Relaxed point defects in V9Mn8Fe2 (R-3m)

Each is one defect in a periodic cell, named by the atoms that it adds and removes. Nearby atoms may have rearranged, and its site needn't be the most stable one. Unless it was free, the lattice is the bulk crystal's, which may come from another functional.

One V vacancy (Fe8Mn32V35, net moment 23.1 μB), relaxed in r2SCAN:
75
Lattice="8.3459 0 0 -12.5188 7.2278 0 -20.8647 12.0463 16.3879" pbc="T T T"
V 0 0 0.001
V 4.173 0 0
V -6.259 3.614 0
V -2.087 3.614 0
Mn -2.086 1.205 0.865
Mn 2.086 1.205 0.865
Mn -8.346 4.819 0.855
Mn -4.173 4.819 0.865
V -4.173 2.409 1.729
V 0 2.407 1.721
V -10.435 6.024 1.721
V -6.257 6.024 1.721
Mn -6.26 3.614 2.583
Mn -2.086 3.614 2.583
Mn -12.519 7.228 2.589
Mn -8.346 7.227 2.583
V -8.346 4.819 3.438
V -4.173 4.818 3.459
V -14.605 8.432 3.459
V -10.432 8.432 3.459
Mn -10.442 6.029 4.315
Mn -6.25 6.029 4.315
Mn -12.519 9.626 4.315
Mn -16.692 9.637 4.365
V -12.519 7.228 5.206
V -8.346 7.21 5.186
V -18.793 10.85 5.186
V -14.59 10.85 5.186
Mn -8.346 4.819 6.023
Mn -4.173 4.736 6.072
Mn -14.676 8.473 6.072
Mn -10.361 8.473 6.072
V -10.436 6.025 6.909
V -6.256 6.025 6.909
V -12.519 9.633 6.909
Fe -12.519 7.228 7.739
Fe -8.346 7.269 7.714
Fe -18.743 10.821 7.714
Fe -14.641 10.821 7.714
Fe -14.58 8.418 8.68
Fe -10.458 8.418 8.68
Fe -20.865 12.046 8.657
Fe -16.692 12.076 8.68
V -16.692 9.637 9.277
V -12.519 9.648 9.486
V -22.942 13.246 9.486
V -18.787 13.246 9.486
Mn -18.77 10.837 10.354
Mn -14.614 10.837 10.354
Mn -25.038 14.456 10.381
Mn -20.865 14.465 10.354
V -14.616 8.439 11.183
V -10.422 8.439 11.183
V -20.865 12.046 11.2
V -16.692 12.034 11.183
Mn -16.692 9.637 12.047
Mn -12.519 9.64 12.077
Mn -22.949 13.249 12.077
Mn -18.781 13.249 12.077
V -18.775 10.84 12.931
V -14.608 10.84 12.931
V -25.038 14.456 12.93
V -20.865 14.459 12.931
Mn -20.865 12.046 13.805
Mn -16.692 12.045 13.801
Mn -27.125 15.661 13.801
Mn -22.95 15.661 13.801
V -22.951 13.251 14.663
V -18.778 13.251 14.663
V -29.211 16.865 14.661
V -25.038 16.865 14.663
Mn -25.038 14.456 15.529
Mn -20.865 14.455 15.525
Mn -31.298 18.07 15.525
Mn -27.123 18.07 15.525

One Mn vacancy (Fe8Mn31V36, net moment 17.1 μB), relaxed in r2SCAN:
75
Lattice="8.3459 0 0 -12.5188 7.2278 0 -20.8647 12.0463 16.3879" pbc="T T T"
Mn -2.086 1.205 0.86
Mn 2.086 1.205 0.86
Mn -8.346 4.819 0.858
Mn -4.173 4.819 0.86
V -4.173 2.409 1.718
V 0 2.409 1.719
V -10.433 6.023 1.719
V -6.259 6.023 1.719
Mn -6.259 3.614 2.582
Mn -2.087 3.614 2.582
Mn -12.519 7.228 2.585
Mn -8.346 7.228 2.582
V -8.346 4.819 3.452
V -4.173 4.818 3.451
V -14.606 8.433 3.451
V -10.432 8.433 3.451
Mn -10.432 6.023 4.313
Mn -6.26 6.023 4.313
Mn -16.692 9.637 4.312
Mn -12.519 9.638 4.313
V -12.519 7.228 5.194
V -8.346 7.226 5.194
V -18.779 10.842 5.194
V -14.604 10.842 5.194
Mn -8.346 4.819 6.024
Mn -4.173 4.822 6.025
Mn -14.602 8.43 6.025
Mn -10.436 8.43 6.025
V -10.436 6.025 6.92
V -6.256 6.025 6.92
V -16.692 9.637 6.906
V -12.519 9.633 6.92
Fe -8.346 7.225 7.737
Fe -18.781 10.843 7.737
Fe -14.603 10.843 7.737
Fe -12.519 7.228 7.777
Fe -14.623 8.442 8.647
Fe -10.415 8.442 8.647
Fe -16.692 12.026 8.647
Fe -20.865 12.046 8.668
V -16.692 9.637 9.493
V -12.519 9.603 9.506
V -22.98 13.268 9.506
V -18.749 13.268 9.506
Mn -18.778 10.842 10.37
Mn -14.605 10.842 10.37
Mn -20.865 14.455 10.37
V -14.579 8.417 11.185
V -10.458 8.417 11.185
V -20.865 12.046 11.201
V -16.692 12.076 11.185
Mn -16.692 9.637 12.063
Mn -12.519 9.657 12.087
Mn -22.934 13.241 12.087
Mn -18.796 13.241 12.087
V -18.777 10.841 12.929
V -14.607 10.841 12.929
V -25.038 14.456 12.876
V -20.865 14.457 12.929
Mn -20.865 12.046 13.814
Mn -16.692 12.053 13.791
Mn -27.118 15.657 13.791
Mn -22.957 15.657 13.791
V -22.957 13.254 14.651
V -18.773 13.254 14.651
V -29.211 16.865 14.65
V -25.038 16.859 14.651
Mn -25.038 14.456 15.515
Mn -20.865 14.46 15.522
Mn -31.293 18.067 15.522
Mn -27.128 18.067 15.522
V -20.865 12.046 16.377
V -16.692 12.047 16.377
V -27.123 15.66 16.377
V -22.952 15.66 16.377

One Fe vacancy (Fe7Mn32V36, net moment 17.6 μB), relaxed in r2SCAN:
75
Lattice="8.3459 0 0 -12.5188 7.2278 0 -20.8647 12.0463 16.3879" pbc="T T T"
V 4.173 0.002 0.003
V -6.259 3.614 0.003
V -2.088 3.614 0.003
V -12.519 7.228 0.004
Mn -2.086 1.205 0.872
Mn 2.086 1.205 0.872
Mn -8.346 4.819 0.871
Mn -4.173 4.82 0.872
V -4.173 2.41 1.729
V 0 2.41 1.731
V -10.433 6.024 1.731
V -6.259 6.024 1.731
Mn -6.259 3.614 2.593
Mn -2.088 3.614 2.593
Mn -12.519 7.228 2.599
Mn -8.346 7.229 2.593
V -8.346 4.819 3.462
V -4.173 4.817 3.459
V -14.608 8.434 3.459
V -10.43 8.434 3.459
Mn -10.43 6.022 4.322
Mn -6.262 6.022 4.322
Mn -16.692 9.638 4.324
Mn -12.519 9.641 4.322
V -12.519 7.228 5.19
V -8.346 7.23 5.199
V -18.777 10.841 5.199
V -14.607 10.841 5.199
Mn -8.346 4.819 6.038
Mn -4.173 4.826 6.042
Mn -14.599 8.43 6.042
Mn -10.439 8.43 6.042
V -10.419 6.016 6.928
V -6.273 6.016 6.928
V -16.692 9.638 6.915
V -12.519 9.653 6.928
Mn -12.519 7.228 7.798
Fe -8.346 7.227 7.752
Fe -18.78 10.843 7.752
Fe -14.604 10.843 7.752
Fe -14.667 8.469 8.676
Fe -10.371 8.469 8.676
Fe -20.865 12.047 8.686
Fe -16.692 11.976 8.676
V -16.692 9.638 9.511
V -12.519 9.601 9.518
V -22.983 13.27 9.518
V -18.747 13.27 9.518
Mn -18.784 10.846 10.391
Mn -14.6 10.846 10.391
Mn -20.865 14.449 10.391
V -14.58 8.418 11.199
V -10.458 8.418 11.199
V -20.865 12.047 11.218
V -16.692 12.077 11.199
Mn -16.692 9.638 12.082
Mn -12.519 9.657 12.105
Mn -22.935 13.242 12.105
Mn -18.795 13.242 12.105
V -18.777 10.841 12.946
V -14.607 10.841 12.946
V -25.038 14.456 12.896
V -20.865 14.458 12.946
Mn -20.865 12.047 13.829
Mn -16.692 12.054 13.805
Mn -27.118 15.657 13.805
Mn -22.957 15.657 13.805
V -22.956 13.254 14.667
V -18.774 13.254 14.667
V -29.211 16.865 14.667
V -25.038 16.86 14.667
Mn -25.038 14.456 15.528
Mn -20.865 14.461 15.536
Mn -31.293 18.068 15.536
Mn -27.128 18.068 15.536
